Relaxed structures: P63/mmc La(0001) on Pm-3m SrTiO3(100)

6 cells of La(0001) on 5 of SrTiO3(100), with [11-20] along [010]; the film is strained by +4.0% and +0.1% in the plane and −2.1% along its normal. The learned potential PET-MAD placed the film on the substrate, for up to three pairs of terminations. DFT then relaxed up to 6 Å on each side of the interface, with the rest of the substrate held and the rest of the film rigid, and the same atoms of each slab alone.

The interface (La24O75Sr25Ti25), relaxed in r2SCAN+rVV10:
149
Lattice="3.902 0 0 0 19.5099 0 0 0 43.2" pbc="T T F"
O 1.989 0.035 7.251
Ti 1.89 1.905 7.345
O 0.046 1.98 7.257
O 1.989 3.937 7.251
Ti 1.89 5.806 7.345
O 0.046 5.881 7.257
O 1.989 7.839 7.251
Ti 1.89 9.708 7.345
O 0.046 9.783 7.257
O 1.989 11.741 7.251
Ti 1.89 13.61 7.345
O 0.046 13.685 7.257
O 1.989 15.643 7.251
Ti 1.89 17.512 7.345
O 0.046 17.587 7.257
Sr 3.867 3.886 9.085
Sr 3.867 7.787 9.085
Sr 3.867 11.69 9.085
Sr 3.867 15.591 9.085
Sr 3.867 19.494 9.085
O 1.97 1.957 9.185
O 1.97 5.859 9.185
O 1.97 9.761 9.185
O 1.97 13.663 9.185
O 1.97 17.565 9.185
O 1.979 0 11.136
O 0.022 1.952 11.136
O 1.979 3.902 11.136
O 0.022 5.854 11.136
O 1.979 7.804 11.136
O 0.022 9.756 11.136
O 1.979 11.707 11.136
O 0.022 13.658 11.136
O 1.979 15.608 11.136
O 0.022 17.56 11.136
Ti 1.908 1.948 11.153
Ti 1.908 5.85 11.153
Ti 1.908 9.752 11.153
Ti 1.908 13.654 11.153
Ti 1.908 17.556 11.153
Sr 0 0 13.075
O 1.951 1.951 13.075
Sr 0 3.902 13.075
O 1.951 5.853 13.075
Sr 0 7.804 13.075
O 1.951 9.755 13.075
Sr 0 11.706 13.075
O 1.951 13.657 13.075
Sr 0 15.608 13.075
O 1.951 17.559 13.075
O 1.951 0 15.026
O 0 1.951 15.026
Ti 1.951 1.951 15.026
O 1.951 3.902 15.026
O 0 5.853 15.026
Ti 1.951 5.853 15.026
O 1.951 7.804 15.026
O 0 9.755 15.026
Ti 1.951 9.755 15.026
O 1.951 11.706 15.026
O 0 13.657 15.026
Ti 1.951 13.657 15.026
O 1.951 15.608 15.026
O 0 17.559 15.026
Ti 1.951 17.559 15.026
Sr 0 0 16.977
O 1.951 1.951 16.977
Sr 0 3.902 16.977
O 1.951 5.853 16.977
Sr 0 7.804 16.977
O 1.951 9.755 16.977
Sr 0 11.706 16.977
O 1.951 13.657 16.977
Sr 0 15.608 16.977
O 1.951 17.559 16.977
O 1.951 0 18.928
O 0 1.951 18.928
Ti 1.951 1.951 18.928
O 1.951 3.902 18.928
O 0 5.853 18.928
Ti 1.951 5.853 18.928
O 1.951 7.804 18.928
O 0 9.755 18.928
Ti 1.951 9.755 18.928
O 1.951 11.706 18.928
O 0 13.657 18.928
Ti 1.951 13.657 18.928
O 1.951 15.608 18.928
O 0 17.559 18.928
Ti 1.951 17.559 18.928
Sr 0.002 0.012 20.818
Sr 3.901 3.9 20.833
Sr 3.9 7.792 20.815
Sr 3.901 11.709 20.811
Sr 0.002 15.607 20.812
O 1.956 1.966 20.919
O 1.943 5.838 20.919
O 1.951 9.774 20.909
O 1.95 13.656 20.914
O 1.953 17.542 20.91
Ti 1.957 1.95 22.834
Ti 1.941 5.855 22.83
O 1.942 7.823 22.842
Ti 1.947 9.769 22.795
Ti 1.952 13.656 22.808
Ti 1.959 17.545 22.8
O 1.96 19.492 22.849
O 0.007 1.951 22.886
O 1.949 3.904 22.937
O 3.89 5.855 22.886
O 3.9 9.777 22.878
O 1.95 11.713 22.877
O 0 13.655 22.887
O 1.955 15.599 22.874
O 0.005 17.539 22.881
Sr 3.882 7.846 24.501
Sr 3.9 11.71 24.545
Sr 0.01 15.594 24.547
Sr 0.019 19.473 24.513
Sr 3.9 3.906 24.616
O 1.97 1.849 24.924
O 1.917 5.964 24.93
O 1.958 9.777 24.971
O 1.947 13.657 24.966
O 1.954 17.529 24.965
La 2.059 1.667 27.202
La 1.825 6.22 27.193
La 1.96 13.626 27.246
La 1.928 9.833 27.259
La 2.027 17.453 27.253
La 3.838 3.868 28.853
La 0.602 15.44 30.022
La 3.172 12.223 30.146
La 3.314 18.655 30.068
La 0.656 9.061 30.23
La 2.719 6.118 30.589
La 1.193 2.047 30.758
La 2.89 3.208 33.457
La 0.939 6.46 33.457
La 2.89 9.712 33.457
La 0.939 12.963 33.457
La 2.89 16.215 33.457
La 0.939 19.467 33.457
La 2.887 1.088 36.182
La 0.936 4.34 36.182
La 2.887 7.592 36.182
La 0.936 10.843 36.182
La 2.887 14.095 36.182
La 0.936 17.347 36.182

The strained slab of P63/mmc La(0001) alone (La24), relaxed in r2SCAN+rVV10:
24
Lattice="3.902 0 0 0 19.5099 0 0 0 21.6" pbc="T T F"
La 0.851 0.468 6.436
La 2.801 3.72 6.436
La 0.851 6.972 6.436
La 2.801 10.223 6.436
La 0.851 13.475 6.436
La 2.801 16.727 6.436
La 0.854 2.779 9.27
La 2.805 6.031 9.27
La 0.854 9.282 9.27
La 2.805 12.534 9.27
La 0.854 15.786 9.27
La 2.805 19.037 9.27
La 0.853 0.266 12.328
La 2.804 3.518 12.328
La 0.853 6.769 12.328
La 2.804 10.021 12.328
La 0.853 13.273 12.328
La 2.804 16.524 12.328
La 2.801 1.397 15.053
La 0.85 4.649 15.053
La 2.801 7.901 15.053
La 0.85 11.152 15.053
La 2.801 14.404 15.053
La 0.85 17.656 15.053
